Relaxed structures from a DFT study of Os on Al's site at the intrinsic stacking fault on (111) in Al (Fm-3m)

They can include metastable forms, forms that only their symmetry keeps from distorting, and reference structures, such as a clean host or a free molecule. Many lattices were held, and may come from another functional. Learned potentials proposed many of the starting structures, and made any amorphous part.

A periodic cell with the fault and a point defect at one site (131 Al and 1 Os atoms), relaxed in r2SCAN:
132
Lattice="8.4618 -4.8854 0 0 9.7708 0 0 0 25.3872" pbc="T T T"
Al 5.641 -3.255 2.29
Al 8.459 -3.255 2.292
Al 4.235 -0.816 2.292
Al 7.05 -0.815 2.29
Al 2.823 1.63 2.292
Al 5.642 1.63 2.29
Al 1.41 4.076 2.292
Al 4.233 4.071 2.29
Al 7.048 4.069 2.292
Al 0.001 6.513 2.29
Al 2.819 6.513 2.29
Al 1.41 8.954 2.292
Al 2.825 -1.627 4.606
Al 5.641 -1.629 4.602
Al 1.41 0.814 4.627
Al 4.232 0.81 4.606
Al 7.051 0.814 4.591
Al 0.003 3.26 4.606
Al 2.818 3.26 4.606
Al 5.641 3.257 4.602
Al 8.458 3.258 4.606
Al 1.41 5.7 4.602
Al 4.231 5.7 4.591
Al 7.05 5.696 4.606
Al 7.056 -2.445 6.906
Al 5.649 -0.002 6.909
Al 8.46 0.008 6.909
Al 4.227 2.44 6.906
Al 7.046 2.437 6.909
Al 2.823 4.893 6.909
Al 5.633 4.883 6.909
Al 1.41 7.333 6.906
Al 4.237 7.322 6.909
Al 2.822 -0.001 6.95
Al 1.41 2.444 6.95
Al 8.461 4.885 6.95
Al 4.286 -0.846 9.193
Al 7.09 -0.836 9.222
Al 5.603 1.605 9.222
Al 8.461 1.673 9.222
Al 4.192 4.05 9.222
Al 6.996 4.039 9.193
Al 1.41 4.135 9.193
Al 5.679 6.491 9.222
Al 2.821 6.558 9.222
Al 1.41 -0.777 9.277
Al 0.032 1.61 9.277
Al 2.789 1.61 9.277
Al 7.118 -4.102 11.506
Al 2.814 -1.555 11.506
Al 5.645 -1.631 11.503
Os 1.41 0.814 11.486
Al 4.164 0.783 11.506
Al 7.051 0.814 11.509
Al 0.06 3.215 11.506
Al 2.761 3.215 11.506
Al 5.638 3.255 11.503
Al 1.41 5.704 11.503
Al 4.231 5.7 11.509
Al 0.007 8.215 11.506
Al 1.41 -0.78 13.758
Al 4.282 -0.844 13.837
Al 7.085 -0.831 13.794
Al 0.029 1.612 13.758
Al 2.791 1.612 13.758
Al 5.61 1.608 13.794
Al 8.46 1.666 13.794
Al 7 4.042 13.837
Al 1.41 4.13 13.837
Al 4.198 4.054 13.794
Al 5.673 6.494 13.794
Al 2.822 6.551 13.794
Al 7.052 -4.072 16.124
Al 2.821 -1.628 16.124
Al 5.651 -1.634 16.122
Al 1.41 0.814 16.093
Al 4.23 0.814 16.124
Al 7.051 0.814 16.107
Al 0.001 3.257 16.124
Al 2.82 3.257 16.124
Al 5.631 3.251 16.122
Al 1.41 5.711 16.122
Al 4.231 5.7 16.107
Al 0 8.143 16.124
Al 4.232 -2.444 18.425
Al 7.05 -2.442 18.435
Al 2.822 -0.001 18.423
Al 5.643 0 18.425
Al 1.41 2.444 18.423
Al 4.233 2.444 18.435
Al 7.051 2.442 18.425
Al -0.001 4.887 18.425
Al 2.821 4.887 18.425
Al 5.64 4.885 18.425
Al 8.46 4.885 18.423
Al 1.41 7.326 18.435
Al 5.64 -3.256 20.744
Al 8.457 -3.254 20.745
Al 4.232 -0.815 20.742
Al 7.049 -0.813 20.744
Al 2.825 1.631 20.745
Al 5.643 1.63 20.744
Al 1.41 4.072 20.742
Al 4.233 4.072 20.744
Al 7.051 4.071 20.742
Al 0 6.512 20.744
Al 2.82 6.512 20.744
Al 1.41 8.951 20.745
Al 5.639 -1.627 23.054
Al 8.459 -1.623 23.052
Al 1.41 0.814 23.06
Al 4.237 0.814 23.052
Al 7.051 0.814 23.055
Al 2.824 3.263 23.052
Al 5.644 3.258 23.054
Al 8.458 3.251 23.052
Al 1.41 5.697 23.054
Al 4.231 5.7 23.055
Al 7.045 5.7 23.052
Al 2.824 8.137 23.052
Al 4.231 -2.441 25.369
Al 7.052 -2.443 25.365
Al 2.824 -0.002 25.366
Al 5.64 -0.001 25.369
Al 1.41 2.447 25.366
Al 4.23 2.442 25.365
Al 7.051 2.444 25.369
Al 0.002 4.885 25.369
Al 2.819 4.885 25.369
Al 5.643 4.884 25.369
Al 8.458 4.883 25.366
Al 1.41 7.329 25.365

A periodic cell with the fault and a point defect at one site (131 Al and 1 Os atoms), relaxed in r2SCAN:
132
Lattice="8.4618 -4.8854 0 0 9.7708 0 0 0 25.3872" pbc="T T T"
Al 5.641 -3.257 2.287
Al 8.46 -3.261 2.3
Al 4.235 -0.813 2.3
Al 7.053 -0.815 2.296
Al 2.821 1.628 2.321
Al 5.643 1.624 2.3
Al 1.413 4.075 2.3
Al 4.228 4.075 2.3
Al 7.05 4.07 2.296
Al 0 6.514 2.287
Al 2.821 6.516 2.296
Al 1.406 8.958 2.3
Al 2.821 -1.621 4.596
Al 5.649 -1.633 4.603
Al 1.408 0.813 4.642
Al 4.233 0.813 4.642
Al 7.059 0.81 4.603
Al 0.006 3.253 4.596
Al 2.821 3.259 4.642
Al 5.635 3.253 4.596
Al 8.454 3.252 4.603
Al 1.41 5.709 4.603
Al 4.231 5.709 4.603
Al 7.044 5.695 4.603
Al 7.088 -2.463 6.918
Al 4.23 -2.401 6.918
Al 5.688 -0.027 6.902
Al 7.015 2.422 6.918
Al 0.036 4.864 6.918
Al 2.821 4.939 6.902
Al 5.605 4.864 6.918
Al 8.415 4.858 6.902
Al 1.411 7.37 6.918
Al 2.821 0.04 6.961
Al 1.445 2.423 6.961
Al 4.196 2.423 6.961
Al 5.641 -3.257 9.196
Al 1.445 -0.752 9.194
Al 4.196 -0.752 9.194
Al 7.054 -0.816 9.19
Al 0.071 1.627 9.194
Os 2.821 1.628 9.176
Al 5.57 1.627 9.194
Al 1.447 4.01 9.194
Al 4.194 4.01 9.194
Al 7.049 4.07 9.19
Al 0 6.514 9.196
Al 2.821 6.517 9.19
Al 1.441 0.832 11.447
Al 4.2 0.832 11.447
Al 2.821 3.222 11.447
Al 7.083 -4.05 11.473
Al 5.607 -1.612 11.473
Al 8.408 -1.597 11.504
Al 7.02 0.836 11.473
Al 5.695 3.288 11.504
Al 1.408 5.661 11.473
Al 4.234 5.661 11.473
Al 2.821 8.08 11.504
Al 0.034 8.159 11.473
Al 5.641 -3.257 13.797
Al 1.415 -0.816 13.812
Al 4.226 -0.816 13.812
Al 7.041 -0.808 13.81
Al 0 1.633 13.812
Al 2.821 1.628 13.784
Al 5.641 1.633 13.812
Al 1.406 4.068 13.812
Al 4.235 4.068 13.812
Al 7.062 4.077 13.81
Al 0 6.514 13.797
Al 2.821 6.501 13.81
Al 7.05 -4.07 16.127
Al 5.641 -1.63 16.127
Al 8.458 -1.626 16.133
Al 1.408 0.813 16.124
Al 4.233 0.813 16.124
Al 7.053 0.815 16.127
Al 2.821 3.26 16.124
Al 5.645 3.259 16.133
Al 1.409 5.7 16.127
Al 4.233 5.7 16.127
Al 0 8.141 16.127
Al 2.821 8.138 16.133
Al 7.051 -2.44 18.435
Al 0 0 18.433
Al 2.821 -0.005 18.435
Al 5.641 0 18.433
Al 8.459 -0.001 18.435
Al 1.406 2.445 18.435
Al 4.236 2.445 18.435
Al 7.052 2.445 18.435
Al 2.821 4.885 18.433
Al 5.643 4.885 18.435
Al 1.412 7.326 18.435
Al 4.229 7.326 18.435
Al 5.641 -3.257 20.75
Al 8.457 -3.256 20.748
Al 4.232 -0.819 20.748
Al 7.049 -0.813 20.75
Al 5.646 1.629 20.748
Al 1.407 4.075 20.748
Al 4.234 4.075 20.748
Al 7.054 4.072 20.75
Al 0 6.514 20.75
Al 2.821 6.511 20.75
Al 1.409 8.952 20.748
Al 2.821 1.628 20.755
Al 7.053 -4.072 23.062
Al 2.821 -1.627 23.059
Al 5.641 -1.627 23.062
Al 1.407 0.812 23.06
Al 4.234 0.812 23.06
Al 7.05 0.814 23.062
Al 0.001 3.256 23.059
Al 2.821 3.261 23.06
Al 5.64 3.256 23.059
Al 1.412 5.699 23.062
Al 4.229 5.699 23.062
Al 0 8.144 23.062
Al 7.052 -2.441 25.373
Al 2.821 -0.002 25.373
Al 5.645 -0.002 25.375
Al 8.46 -0.001 25.373
Al 1.408 2.444 25.373
Al 4.233 2.444 25.373
Al 7.051 2.445 25.373
Al 2.821 4.89 25.375
Al 5.643 4.884 25.373
Al 8.458 4.883 25.375
Al 1.412 7.327 25.373
Al 4.229 7.327 25.373

A periodic cell with the fault and a point defect at one site (131 Al and 1 Os atoms), relaxed in r2SCAN:
132
Lattice="8.4618 -4.8854 0 0 9.7708 0 0 0 25.3872" pbc="T T T"
Al 0 0 0.017
Al 5.647 -3.26 2.291
Al 1.414 -0.817 2.336
Al 4.239 -0.818 2.296
Al 7.051 -0.805 2.296
Al 0 1.633 2.336
Al 2.815 1.625 2.291
Al 5.633 1.623 2.296
Al 1.411 4.081 2.296
Al 4.222 4.067 2.296
Al 7.047 4.069 2.336
Al 0 6.521 2.291
Al 2.828 6.509 2.296
Al 7.085 -4.09 4.65
Al 2.872 -1.658 4.592
Al 5.679 -1.65 4.611
Al 1.377 0.795 4.65
Al 4.193 0.792 4.611
Al 7.051 0.858 4.611
Al 2.782 3.235 4.611
Al 5.59 3.227 4.592
Al 0 3.316 4.592
Al 1.411 5.744 4.611
Al 4.269 5.677 4.611
Al 0 8.181 4.65
Al 7.087 -2.506 6.891
Al 4.229 -2.442 6.895
Os 0 0 6.85
Al 2.748 0.001 6.891
Al 5.641 0 6.896
Al 1.375 2.38 6.891
Al 4.232 2.444 6.895
Al 7.088 2.505 6.891
Al 0 4.884 6.895
Al 2.821 4.885 6.896
Al 5.714 4.886 6.891
Al 1.373 7.39 6.891
Al 1.373 -0.793 9.116
Al 0 1.586 9.116
Al 7.089 4.093 9.116
Al 5.593 -3.229 9.186
Al 7.051 -0.859 9.17
Al 4.193 -0.792 9.17
Al 2.869 1.656 9.186
Al 5.68 1.65 9.17
Al 1.411 4.027 9.17
Al 4.269 4.094 9.17
Al 0 6.458 9.186
Al 2.782 6.536 9.17
Al 7.046 -4.068 11.445
Al 1.416 0.817 11.445
Al 0 8.136 11.445
Al 2.814 -1.625 11.494
Al 5.639 -1.622 11.492
Al 4.238 0.813 11.492
Al 7.047 0.809 11.492
Al 0 3.25 11.494
Al 2.823 3.263 11.492
Al 5.647 3.261 11.494
Al 1.415 5.694 11.492
Al 4.224 5.698 11.492
Al 5.641 -3.257 13.819
Al 1.41 -0.814 13.804
Al 4.231 -0.814 13.823
Al 7.051 -0.814 13.823
Al 0 1.628 13.804
Al 2.821 1.629 13.819
Al 5.641 1.628 13.823
Al 1.411 4.071 13.823
Al 4.231 4.071 13.823
Al 7.052 4.071 13.804
Al 0 6.513 13.819
Al 2.821 6.514 13.823
Al 7.049 -4.07 16.134
Al 2.819 -1.628 16.135
Al 5.639 -1.63 16.137
Al 1.413 0.816 16.134
Al 4.231 0.817 16.137
Al 7.053 0.813 16.137
Al 0 3.255 16.135
Al 2.823 3.256 16.137
Al 5.642 3.258 16.135
Al 1.408 5.698 16.137
Al 4.231 5.702 16.137
Al 0 8.139 16.134
Al 4.229 -2.442 18.443
Al 7.049 -2.44 18.44
Al 0 0 18.446
Al 2.824 0.001 18.44
Al 5.641 0 18.442
Al 1.413 2.445 18.44
Al 4.233 2.444 18.443
Al 7.051 2.439 18.44
Al 0 4.883 18.443
Al 2.821 4.885 18.442
Al 5.637 4.887 18.44
Al 1.411 7.324 18.44
Al 5.643 -3.258 20.756
Al 1.413 -0.816 20.756
Al 4.229 -0.815 20.758
Al 7.053 -0.816 20.758
Al 0 1.632 20.756
Al 2.819 1.628 20.756
Al 5.642 1.63 20.758
Al 1.409 4.07 20.758
Al 4.233 4.071 20.758
Al 7.048 4.069 20.756
Al 0 6.515 20.756
Al 2.82 6.516 20.758
Al 7.05 -4.07 23.069
Al 2.824 -1.63 23.068
Al 5.64 -1.63 23.067
Al 1.412 0.815 23.069
Al 4.23 0.816 23.067
Al 7.053 0.814 23.067
Al 0 3.261 23.068
Al 2.822 3.255 23.067
Al 5.638 3.255 23.068
Al 1.408 5.699 23.067
Al 4.232 5.701 23.067
Al 0 8.141 23.069
Al 4.233 -2.444 25.379
Al 7.054 -2.44 25.382
Al 2.821 -0.004 25.382
Al 5.641 0 25.369
Al 1.407 2.445 25.382
Al 4.229 2.442 25.379
Al 7.048 2.444 25.382
Al 0 4.888 25.379
Al 2.821 4.885 25.369
Al 5.641 4.882 25.382
Al 1.414 7.329 25.382

A periodic cell with the fault and a point defect at one site (131 Al and 1 Os atoms), relaxed in r2SCAN:
132
Lattice="8.4618 -4.8854 0 0 9.7708 0 0 0 25.3872" pbc="T T T"
Al 7.088 -2.463 0
Al 4.23 -2.4 0
Al 2.821 0.04 0.048
Al 1.445 2.423 0.048
Al 4.197 2.423 0.048
Al 7.015 2.422 0
Al 0.036 4.864 0
Al 5.605 4.864 0
Al 1.411 7.37 0
Al 5.641 -3.257 2.281
Al 1.445 -0.754 2.282
Al 4.196 -0.754 2.282
Al 7.052 -0.814 2.281
Al 0.069 1.628 2.282
Os 2.821 1.628 2.284
Al 5.572 1.628 2.282
Al 1.445 4.011 2.282
Al 4.196 4.011 2.282
Al 7.051 4.071 2.281
Al 0 6.514 2.281
Al 2.821 6.514 2.281
Al 1.443 0.833 4.514
Al 4.199 0.833 4.514
Al 2.821 3.22 4.514
Al 7.088 -4.051 4.561
Al 5.605 -1.607 4.561
Al 8.414 -1.601 4.579
Al 7.015 0.835 4.561
Al 5.689 3.284 4.579
Al 1.411 5.657 4.561
Al 4.23 5.657 4.561
Al 2.821 8.088 4.579
Al 0.036 8.164 4.561
Al 2.821 -0.004 6.835
Al 1.407 2.445 6.835
Al 4.235 2.445 6.835
Al 7.044 -2.439 6.878
Al 0.005 0.003 6.883
Al 5.636 0.003 6.883
Al 8.455 0.005 6.878
Al 7.059 2.446 6.878
Al 2.821 4.879 6.883
Al 5.648 4.89 6.878
Al 1.41 7.32 6.878
Al 4.232 7.32 6.878
Al 5.641 -3.257 9.185
Al 8.461 -3.254 9.175
Al 4.229 -0.817 9.175
Al 7.049 -0.813 9.177
Al 2.821 1.628 9.154
Al 5.642 1.631 9.175
Al 1.407 4.071 9.175
Al 4.234 4.071 9.175
Al 7.054 4.073 9.177
Al 0 6.514 9.185
Al 2.821 6.511 9.177
Al 1.412 8.954 9.175
Al 5.643 -1.626 11.495
Al 8.461 -1.628 11.497
Al 1.407 0.812 11.494
Al 4.234 0.812 11.494
Al 7.05 0.812 11.495
Al 2.821 3.261 11.494
Al 5.642 3.258 11.497
Al 8.46 3.259 11.495
Al 1.413 5.7 11.495
Al 4.228 5.7 11.495
Al 7.053 5.697 11.495
Al 2.821 8.141 11.497
Al 5.641 -3.257 13.827
Al 8.457 -3.256 13.827
Al 4.233 -0.818 13.827
Al 7.053 -0.815 13.828
Al 2.821 1.628 13.836
Al 5.646 1.629 13.827
Al 1.408 4.075 13.827
Al 4.233 4.075 13.827
Al 7.05 4.07 13.828
Al 0 6.514 13.827
Al 2.821 6.516 13.828
Al 1.409 8.953 13.827
Al 2.821 -1.627 16.147
Al 5.642 -1.627 16.149
Al 1.407 0.813 16.148
Al 4.234 0.813 16.148
Al 7.051 0.813 16.149
Al 0.001 3.256 16.147
Al 2.821 3.26 16.148
Al 5.64 3.256 16.147
Al 8.461 3.258 16.149
Al 1.412 5.7 16.149
Al 4.229 5.7 16.149
Al 7.052 5.698 16.149
Al 7.052 -2.441 18.454
Al 2.821 -0.003 18.455
Al 5.646 -0.003 18.455
Al 8.461 -0.002 18.454
Al 1.408 2.444 18.455
Al 4.233 2.444 18.455
Al 7.051 2.444 18.454
Al 2.821 4.891 18.455
Al 5.642 4.884 18.454
Al 8.457 4.883 18.455
Al 1.412 7.328 18.454
Al 4.229 7.328 18.454
Al 5.641 -3.257 20.758
Al 1.406 -0.812 20.771
Al 4.235 -0.812 20.771
Al 7.053 -0.815 20.768
Al 0 1.624 20.771
Al 2.821 1.628 20.793
Al 5.642 1.624 20.771
Al 1.414 4.074 20.771
Al 4.227 4.074 20.771
Al 7.05 4.07 20.768
Al 0 6.514 20.758
Al 2.821 6.516 20.768
Al 2.821 -1.623 23.067
Al 5.648 -1.633 23.072
Al 1.407 0.812 23.116
Al 4.234 0.812 23.116
Al 7.059 0.811 23.072
Al 0.005 3.254 23.067
Al 2.821 3.261 23.116
Al 5.636 3.254 23.067
Al 8.455 3.252 23.072
Al 1.409 5.708 23.072
Al 4.232 5.708 23.072
Al 7.044 5.696 23.072
Al 5.689 -0.028 25.369
Al 2.821 4.941 25.369
Al 8.414 4.858 25.369

A periodic cell with the fault and a point defect at one site (131 Al and 1 Os atoms), relaxed in r2SCAN:
132
Lattice="8.4618 -4.8854 0 0 9.7708 0 0 0 25.3872" pbc="T T T"
Al 1.377 -0.795 2.209
Al 0 1.589 2.209
Al 7.085 4.091 2.209
Al 5.594 -3.23 2.274
Al 7.052 -0.856 2.256
Al 4.194 -0.794 2.256
Al 5.677 1.65 2.256
Al 2.868 1.656 2.274
Al 1.41 4.029 2.256
Al 4.267 4.091 2.256
Al 0 6.459 2.274
Al 2.785 6.535 2.256
Al 7.049 -4.07 4.524
Al 1.413 0.816 4.524
Al 0 8.139 4.524
Al 2.815 -1.625 4.574
Al 5.634 -1.624 4.57
Al 4.239 0.819 4.57
Al 7.051 0.805 4.57
Al 0 3.251 4.574
Al 2.828 3.262 4.57
Al 5.647 3.26 4.574
Al 1.41 5.691 4.57
Al 4.223 5.704 4.57
Al 4.229 -2.442 6.878
Al 7.047 -2.443 6.875
Al 0 0 6.851
Al 2.823 0.003 6.875
Al 5.641 0 6.887
Al 1.414 2.443 6.875
Al 4.233 2.444 6.878
Al 7.053 2.439 6.875
Al 0 4.883 6.878
Al 2.821 4.885 6.887
Al 5.639 4.889 6.875
Al 1.408 7.325 6.875
Al 5.637 -3.254 9.183
Al 1.414 -0.816 9.181
Al 4.231 -0.816 9.183
Al 7.053 -0.813 9.183
Al 0 1.633 9.181
Al 2.825 1.631 9.183
Al 5.639 1.629 9.183
Al 1.409 4.072 9.183
Al 4.231 4.069 9.183
Al 7.048 4.069 9.181
Al 0 6.509 9.183
Al 2.822 6.514 9.183
Al 7.049 -4.07 11.503
Al 2.821 -1.629 11.502
Al 5.641 -1.629 11.502
Al 1.413 0.816 11.503
Al 4.23 0.815 11.502
Al 7.052 0.814 11.502
Al 0 3.258 11.502
Al 2.821 3.256 11.502
Al 5.64 3.256 11.502
Al 1.409 5.7 11.502
Al 4.231 5.7 11.502
Al 0 8.139 11.503
Al 5.64 -3.256 13.836
Al 1.413 -0.816 13.835
Al 4.23 -0.815 13.836
Al 7.052 -0.814 13.836
Al 0 1.631 13.835
Al 2.821 1.629 13.836
Al 5.641 1.629 13.836
Al 1.409 4.071 13.836
Al 4.231 4.07 13.836
Al 7.049 4.07 13.835
Al 0 6.513 13.836
Al 2.821 6.515 13.836
Al 7.048 -4.069 16.157
Al 2.825 -1.631 16.155
Al 5.639 -1.629 16.155
Al 1.414 0.816 16.157
Al 4.231 0.816 16.155
Al 7.053 0.813 16.155
Al 0 3.262 16.155
Al 2.822 3.256 16.155
Al 5.637 3.254 16.155
Al 1.409 5.698 16.155
Al 4.231 5.701 16.155
Al 0 8.138 16.157
Al 4.233 -2.444 18.46
Al 7.053 -2.439 18.463
Al 0 0 18.486
Al 2.823 -0.003 18.463
Al 5.641 0 18.451
Al 1.408 2.446 18.463
Al 4.229 2.442 18.46
Al 7.047 2.443 18.463
Al 0 4.888 18.46
Al 2.821 4.885 18.451
Al 5.639 4.882 18.463
Al 1.414 7.328 18.463
Al 5.647 -3.26 20.764
Al 1.413 -0.816 20.813
Al 4.239 -0.819 20.768
Al 7.051 -0.805 20.768
Al 0 1.632 20.813
Al 2.815 1.625 20.764
Al 5.634 1.624 20.768
Al 1.41 4.08 20.768
Al 4.223 4.067 20.768
Al 7.049 4.07 20.813
Al 0 6.52 20.764
Al 2.828 6.509 20.768
Al 7.085 -4.091 23.129
Al 2.868 -1.656 23.064
Al 5.677 -1.65 23.082
Al 1.377 0.795 23.129
Al 4.194 0.794 23.082
Al 7.052 0.856 23.082
Al 2.785 3.235 23.082
Al 5.594 3.23 23.064
Al 0 3.311 23.064
Al 1.41 5.741 23.082
Al 4.267 5.679 23.082
Al 0 8.181 23.129
Al 7.086 -2.503 25.363
Al 4.231 -2.443 25.363
Os 0 0 25.363
Al 2.751 0 25.363
Al 5.641 0 25.363
Al 1.375 2.382 25.363
Al 4.231 2.443 25.363
Al 7.086 2.503 25.363
Al 0 4.885 25.363
Al 2.821 4.885 25.363
Al 5.711 4.885 25.363
Al 1.375 7.388 25.363
